Relaxed structures: Y2Ni2Te

In Y2Ni2Te, every Y atom was replaced by Sc, In, Dy or Lu. Each began in the structure of Y2Ni2Te, and the atoms and the lattice relaxed within its symmetry.

Y2Ni2Te (P-6m2), relaxed in PBEsol (VASP):
{"group": "P-6m2", "cell": {"a": 3.983, "c": 7.81}, "sites": [["Ni", "1a", 0, 0, 0], ["Ni", "1c", "1/3", "2/3", 0], ["Te", "1b", 0, 0, 0.5], ["Y", "2i", "2/3", "1/3", 0.2292]]}

Sc2Ni2Te (P-6m2), relaxed in r2SCAN (our DFT code):
{"group": "P-6m2", "cell": {"a": 3.96, "c": 7.119}, "sites": [["Ni", "1a", 0, 0, 0], ["Ni", "1c", "1/3", "2/3", 0], ["Sc", "2i", "2/3", "1/3", 0.2229], ["Te", "1b", 0, 0, 0.5]]}

In2Ni2Te (P-6m2), spin-polarized, unstable to distortion according to a learned potential, relaxed in LDA (Quantum ESPRESSO):
{"group": "P-6m2", "cell": {"a": 3.92, "c": 7.157}, "sites": [["In", "2i", "2/3", "1/3", 0.2177], ["Ni", "1a", 0, 0, 0], ["Ni", "1c", "1/3", "2/3", 0], ["Te", "1b", 0, 0, 0.5]]}

In2Ni2Te (P-6m2), spin-polarized, unstable to distortion according to a learned potential, relaxed in r2SCAN (our DFT code):
{"group": "P-6m2", "cell": {"a": 3.992, "c": 7.315}, "sites": [["In", "2i", "2/3", "1/3", 0.2183], ["Ni", "1a", 0, 0, 0], ["Ni", "1c", "1/3", "2/3", 0], ["Te", "1b", 0, 0, 0.5]]}

Dy2Ni2Te (P-6m2), spin-polarized, relaxed in r2SCAN (our DFT code):
{"group": "P-6m2", "cell": {"a": 4.058, "c": 7.938}, "sites": [["Dy", "2i", "2/3", "1/3", 0.2304], ["Ni", "1a", 0, 0, 0], ["Ni", "1c", "1/3", "2/3", 0], ["Te", "1b", 0, 0, 0.5]]}

Lu2Ni2Te (P-6m2), relaxed in r2SCAN (our DFT code):
{"group": "P-6m2", "cell": {"a": 3.993, "c": 7.618}, "sites": [["Lu", "2i", "2/3", "1/3", 0.2238], ["Ni", "1a", 0, 0, 0], ["Ni", "1c", "1/3", "2/3", 0], ["Te", "1b", 0, 0, 0.5]]}

Sc2Ni2Te (P-6m2), held on the lattice of Y2Ni2Te, spin-polarized, relaxed in PBEsol (VASP):
{"group": "P-6m2", "cell": {"a": 3.983, "c": 7.81}, "sites": [["Ni", "1a", 0, 0, 0], ["Ni", "1c", "1/3", "2/3", 0], ["Sc", "2i", "2/3", "1/3", 0.22], ["Te", "1b", 0, 0, 0.5]]}

Sc2Ni2Te (P-6m2), held on the lattice of Y2Ni2Te, spin-polarized, relaxed in r2SCAN (our DFT code) (doubtful):
{"group": "P-6m2", "cell": {"a": 4.024, "c": 7.924}, "sites": [["Ni", "1a", 0, 0, 0], ["Ni", "1c", "1/3", "2/3", 0], ["Sc", "2i", "2/3", "1/3", 0.2198], ["Te", "1b", 0, 0, 0.5]]}
